Relaxed structures: F-43m BAs(110) on Pm-3m Ca3BiN(110)

6 cells of BAs(110) on 3 of Ca3BiN(110), with [1-11] along [1-11]; the film is strained by +2.0% and +2.0% in the plane and −0.4% along its normal. The learned potential PET-MAD placed the film on the substrate, for up to three pairs of terminations. DFT then relaxed up to 6 Å on each side of the interface, with the rest of the substrate held and the rest of the film rigid, and the same atoms of each slab alone.

The interface (84 As, 84 B, 21 Bi, 63 Ca and 21 N atoms), relaxed in r2SCAN+rVV10:
273
Lattice="4.8769 6.897 0 -9.7538 6.897 0 0 0 61.44" pbc="T T F"
Ca -7.319 5.337 6.863
Ca -2.442 5.337 6.863
Ca 2.435 5.337 6.863
Ca 0.001 3.282 8.181
N -2.442 3.603 8.221
N 2.434 3.603 8.221
Bi -4.879 6.813 8.215
Bi -0.002 6.813 8.215
Ca -4.876 10.179 8.181
Ca 0.001 10.179 8.181
N -2.442 10.5 8.221
Bi -4.879 13.71 8.215
Ca -7.314 8.52 9.745
Ca -2.437 8.52 9.745
Ca 2.44 8.52 9.745
Ca -2.437 5.089 10.053
Ca 2.439 5.089 10.053
Ca -2.437 11.986 10.053
Ca 0.001 0.014 11.636
Ca -4.876 6.911 11.636
Ca 0.001 6.911 11.636
Bi -0.003 3.398 11.651
N -7.317 6.902 11.653
N -2.44 6.902 11.653
N 2.436 6.902 11.653
Bi -4.88 10.295 11.651
Bi -0.003 10.295 11.651
Ca -2.438 1.724 13.344
Ca -7.315 5.173 13.344
Ca -2.438 5.173 13.344
Ca 2.438 5.173 13.344
Ca -7.315 8.621 13.344
Ca -2.439 8.621 13.344
Bi 0 0 15.068
Ca -4.877 3.449 15.068
N -2.439 3.449 15.068
Ca 0 3.449 15.068
N 2.438 3.448 15.068
Bi -4.877 6.897 15.068
Bi 0 6.897 15.068
Ca -4.877 10.345 15.068
N -2.439 10.345 15.068
Ca -2.438 1.724 16.792
Ca -7.315 5.173 16.792
Ca -2.438 5.173 16.792
Ca 2.438 5.173 16.792
Ca -7.315 8.621 16.792
Ca -2.439 8.621 16.792
Ca 0 0 18.516
Bi -4.877 3.449 18.516
Bi 0 3.449 18.516
N -7.315 6.897 18.516
Ca -4.877 6.897 18.516
N -2.439 6.897 18.516
Ca 0 6.897 18.516
N 2.438 6.897 18.516
Bi -4.877 10.345 18.516
Ca -2.438 1.724 20.241
Ca -7.315 5.173 20.241
Ca -2.438 5.173 20.241
Ca 2.438 5.173 20.241
Ca -7.315 8.621 20.241
Ca -2.439 8.621 20.241
Bi 0 0 21.965
Ca -4.877 3.449 21.965
N -2.439 3.449 21.965
Ca 0 3.449 21.965
N 2.438 3.448 21.965
Bi -4.877 6.897 21.965
Bi 0 6.897 21.965
Ca -4.877 10.345 21.965
N -2.439 10.345 21.965
Ca -2.438 1.724 23.689
Ca -7.315 5.173 23.689
Ca -2.438 5.173 23.689
Ca 2.438 5.173 23.689
Ca -7.315 8.621 23.689
Ca -2.439 8.621 23.689
Ca 0 0.015 25.412
Bi 0.011 3.409 25.391
N -7.317 6.901 25.359
Ca -4.87 6.915 25.405
N -2.43 6.893 25.351
Ca 0.008 6.914 25.417
N 2.446 6.896 25.368
Bi -4.88 10.318 25.368
Bi 0.01 10.316 25.377
Ca -2.405 5.09 27.023
Ca -2.458 11.985 26.987
Ca 2.451 5.097 27.071
Ca 2.454 8.536 27.313
Ca -7.288 8.575 27.312
Ca -2.442 8.566 27.287
Bi 0.004 6.78 28.727
Bi -4.827 6.856 28.675
N -2.433 3.568 28.805
N 2.431 3.603 28.846
N -2.392 10.514 28.766
Bi -4.886 13.656 28.752
Ca 0.005 10.152 28.972
Ca 0.023 3.218 29.087
Ca -4.862 10.159 29.194
Ca -7.21 5.452 30.128
Ca -2.495 5.349 30.225
Ca 2.428 5.355 30.378
As 0.295 2.051 32.479
As 1.934 7.755 32.508
As -6.21 10.074 32.486
As -4.6 5.439 32.556
As -1.323 6.618 32.602
As -3 11.192 32.641
B 1.577 3.57 32.943
B -1.651 2.384 32.98
B -6.559 5.819 33.02
B -3.294 6.963 33.026
B -0.009 8.126 33.008
B -4.958 11.6 32.992
As -2.173 3.793 34.318
B -4.189 4.338 34.334
As 1.086 4.952 34.315
B -0.937 5.478 34.348
As 4.316 6.124 34.31
B 2.296 6.659 34.328
As -7.053 7.266 34.301
B -9.079 7.809 34.281
As -3.812 8.396 34.321
B -5.826 8.962 34.304
As -0.536 9.543 34.327
B -2.556 10.062 34.348
As 0.273 2.062 35.977
B -1.754 2.617 36.011
B 1.494 3.775 36.007
As -4.611 5.507 35.995
B -6.637 6.078 36.004
As -1.356 6.653 36.002
B -3.386 7.21 36.014
As 1.897 7.809 35.998
B -0.126 8.359 36.019
As -6.234 10.116 35.982
As -2.981 11.258 35.995
B -5.01 11.825 36.001
As -2.171 3.79 37.68
B -4.2 4.357 37.68
As 1.08 4.94 37.68
B -0.949 5.506 37.68
B 2.302 6.656 37.68
As -7.048 7.239 37.68
B -9.077 7.805 37.68
As -3.797 8.388 37.68
B -5.826 8.955 37.68
As -0.545 9.538 37.68
B -2.575 10.104 37.68
As -5.422 12.986 37.68
As 0.268 2.066 39.363
B -1.762 2.633 39.363
B 1.49 3.782 39.363
As -4.609 5.514 39.363
B -6.639 6.081 39.363
As -1.358 6.664 39.363
B -3.387 7.231 39.363
As 1.893 7.814 39.363
B -0.136 8.38 39.363
As -6.235 10.113 39.363
As -2.984 11.262 39.363
B -5.013 11.829 39.363
As -2.171 3.79 41.046
B -4.2 4.357 41.046
As 1.08 4.94 41.046
B -0.949 5.506 41.046
B 2.302 6.656 41.046
As -7.048 7.239 41.046
B -9.077 7.805 41.046
As -3.797 8.388 41.046
B -5.826 8.955 41.046
As -0.545 9.538 41.046
B -2.575 10.104 41.046
As -5.422 12.986 41.046
As 0.268 2.066 42.729
B -1.762 2.633 42.729
B 1.49 3.782 42.729
As -4.609 5.514 42.729
B -6.639 6.081 42.729
As -1.358 6.664 42.729
B -3.387 7.231 42.729
As 1.893 7.814 42.729
B -0.136 8.38 42.729
As -6.235 10.113 42.729
As -2.984 11.262 42.729
B -5.013 11.829 42.729
As -2.171 3.79 44.412
B -4.2 4.357 44.412
As 1.08 4.94 44.412
B -0.949 5.506 44.412
B 2.302 6.656 44.412
As -7.048 7.239 44.412
B -9.077 7.805 44.412
As -3.797 8.388 44.412
B -5.826 8.955 44.412
As -0.545 9.538 44.412
B -2.575 10.104 44.412
As -5.422 12.986 44.412
As 0.268 2.066 46.095
B -1.762 2.633 46.095
B 1.49 3.782 46.095
As -4.609 5.514 46.095
B -6.639 6.081 46.095
As -1.358 6.664 46.095
B -3.387 7.231 46.095
As 1.893 7.814 46.095
B -0.136 8.38 46.095
As -6.235 10.113 46.095
As -2.984 11.262 46.095
B -5.013 11.829 46.095
As -2.171 3.79 47.778
B -4.2 4.357 47.778
As 1.08 4.94 47.778
B -0.949 5.506 47.778
B 2.302 6.656 47.778
As -7.048 7.239 47.778
B -9.077 7.805 47.778
As -3.797 8.388 47.778
B -5.826 8.955 47.778
As -0.545 9.538 47.778
B -2.575 10.104 47.778
As -5.422 12.986 47.778
As 0.268 2.066 49.461
B -1.762 2.633 49.461
B 1.49 3.782 49.461
As -4.609 5.514 49.461
B -6.639 6.081 49.461
As -1.358 6.664 49.461
B -3.387 7.231 49.461
As 1.893 7.814 49.461
B -0.136 8.38 49.461
As -6.235 10.113 49.461
As -2.984 11.262 49.461
B -5.013 11.829 49.461
As -2.166 3.783 51.14
B -4.194 4.347 51.132
As 1.086 4.932 51.14
B -0.943 5.497 51.132
B 2.309 6.646 51.132
As -7.043 7.231 51.14
B -9.071 7.796 51.132
As -3.791 8.381 51.14
B -5.819 8.945 51.132
As -0.54 9.53 51.14
B -2.568 10.095 51.132
As -5.417 12.979 51.14
As 0.255 2.104 52.827
B -1.76 2.629 52.828
B 1.491 3.779 52.828
As -4.622 5.552 52.827
B -6.637 6.078 52.828
As -1.371 6.702 52.827
B -3.386 7.227 52.828
As 1.88 7.851 52.827
B -0.135 8.377 52.828
As -6.248 10.15 52.827
As -2.997 11.3 52.827
B -5.012 11.825 52.828
B -4.113 4.111 54.104
B -0.861 5.261 54.104
B 2.39 6.41 54.104
B -8.99 7.56 54.104
B -5.738 8.709 54.104
B -2.487 9.859 54.104
As -2.156 3.746 54.608
As 1.095 4.895 54.608
As -7.033 7.194 54.608
As -3.782 8.344 54.608
As -0.531 9.493 54.608
As -5.408 12.942 54.608

The strained slab of F-43m BAs(110) alone (84 As and 84 B atoms), relaxed in r2SCAN+rVV10:
168
Lattice="4.8769 6.897 0 -9.7538 6.897 0 0 0 35.84" pbc="T T F"
As 0.312 2.011 6.875
As -4.563 5.461 6.876
As -1.312 6.61 6.877
As 1.939 7.76 6.876
As -6.19 10.058 6.876
As -2.939 11.209 6.876
B -1.644 2.374 7.395
B 1.606 3.523 7.394
B -6.52 5.822 7.396
B -3.269 6.973 7.394
B -0.018 8.121 7.397
B -4.896 11.569 7.396
As -2.157 3.825 8.67
B -4.173 4.356 8.668
As 1.095 4.974 8.669
B -0.921 5.505 8.668
B 2.33 6.655 8.668
As -7.033 7.274 8.669
B -9.049 7.804 8.668
As -3.781 8.424 8.669
B -5.798 8.953 8.668
As -0.531 9.573 8.67
B -2.547 10.104 8.667
As -5.408 13.021 8.669
As 0.296 2.061 10.346
As -4.582 5.51 10.346
As -1.331 6.659 10.346
As 1.921 7.809 10.346
As -6.207 10.107 10.345
As -2.956 11.257 10.346
B -1.73 2.619 10.359
B 1.521 3.769 10.358
B -6.607 6.068 10.358
B -3.357 7.218 10.358
B -0.105 8.367 10.359
B -4.982 11.816 10.359
As -2.144 3.788 12.029
B -4.174 4.354 12.029
As 1.107 4.937 12.029
B -0.922 5.504 12.029
B 2.329 6.653 12.029
As -7.021 7.236 12.029
B -9.051 7.803 12.029
As -3.77 8.386 12.029
B -5.799 8.952 12.029
As -0.519 9.535 12.029
B -2.548 10.102 12.029
As -5.396 12.984 12.029
As 0.294 2.063 13.712
B -1.735 2.63 13.712
B 1.516 3.78 13.712
As -4.583 5.512 13.712
B -6.612 6.079 13.712
As -1.331 6.661 13.712
B -3.361 7.228 13.712
As 1.92 7.811 13.712
B -0.11 8.377 13.712
As -6.208 10.11 13.712
As -2.957 11.259 13.712
B -4.987 11.826 13.712
As -2.144 3.788 15.395
B -4.174 4.354 15.395
As 1.107 4.937 15.395
B -0.922 5.504 15.395
B 2.329 6.653 15.395
As -7.021 7.236 15.395
B -9.051 7.803 15.395
As -3.77 8.386 15.395
B -5.799 8.952 15.395
As -0.519 9.535 15.395
B -2.548 10.102 15.395
As -5.396 12.984 15.395
As 0.294 2.063 17.078
B -1.735 2.63 17.078
B 1.516 3.78 17.078
As -4.583 5.512 17.078
B -6.612 6.079 17.078
As -1.331 6.661 17.078
B -3.361 7.228 17.078
As 1.92 7.811 17.078
B -0.11 8.377 17.078
As -6.208 10.11 17.078
As -2.957 11.259 17.078
B -4.987 11.826 17.078
As -2.144 3.788 18.761
B -4.174 4.354 18.761
As 1.107 4.937 18.761
B -0.922 5.504 18.761
B 2.329 6.653 18.761
As -7.021 7.236 18.761
B -9.051 7.803 18.761
As -3.77 8.386 18.761
B -5.799 8.952 18.761
As -0.519 9.535 18.761
B -2.548 10.102 18.761
As -5.396 12.984 18.761
As 0.294 2.063 20.444
B -1.735 2.63 20.444
B 1.516 3.78 20.444
As -4.583 5.512 20.444
B -6.612 6.079 20.444
As -1.331 6.661 20.444
B -3.361 7.228 20.444
As 1.92 7.811 20.444
B -0.11 8.377 20.444
As -6.208 10.11 20.444
As -2.957 11.259 20.444
B -4.987 11.826 20.444
As -2.144 3.788 22.127
B -4.174 4.354 22.127
As 1.107 4.937 22.127
B -0.922 5.504 22.127
B 2.329 6.653 22.127
As -7.021 7.236 22.127
B -9.051 7.803 22.127
As -3.77 8.386 22.127
B -5.799 8.952 22.127
As -0.519 9.535 22.127
B -2.548 10.102 22.127
As -5.396 12.984 22.127
As 0.294 2.063 23.81
B -1.735 2.63 23.81
B 1.516 3.78 23.81
As -4.583 5.512 23.81
B -6.612 6.079 23.81
As -1.331 6.661 23.81
B -3.361 7.228 23.81
As 1.92 7.811 23.81
B -0.11 8.377 23.81
As -6.208 10.11 23.81
As -2.957 11.259 23.81
B -4.987 11.826 23.81
As -2.139 3.78 25.489
B -4.167 4.345 25.482
As 1.112 4.93 25.489
B -0.916 5.494 25.482
B 2.335 6.644 25.482
As -7.016 7.229 25.489
B -9.044 7.793 25.482
As -3.765 8.378 25.489
B -5.793 8.943 25.482
As -0.514 9.528 25.489
B -2.542 10.092 25.482
As -5.391 12.976 25.489
As 0.281 2.101 27.177
B -1.734 2.627 27.178
B 1.517 3.776 27.178
As -4.596 5.55 27.177
B -6.611 6.075 27.178
As -1.344 6.699 27.177
B -3.36 7.225 27.178
As 1.907 7.849 27.177
B -0.108 8.374 27.178
As -6.221 10.148 27.177
As -2.97 11.297 27.177
B -4.985 11.823 27.178
B -4.086 4.109 28.453
B -0.835 5.258 28.453
B 2.416 6.408 28.453
B -8.963 7.557 28.453
B -5.712 8.707 28.453
B -2.461 9.856 28.453
As -2.13 3.743 28.957
As 1.121 4.893 28.957
As -7.007 7.192 28.957
As -3.756 8.341 28.957
As -0.504 9.491 28.957
As -5.381 12.939 28.957
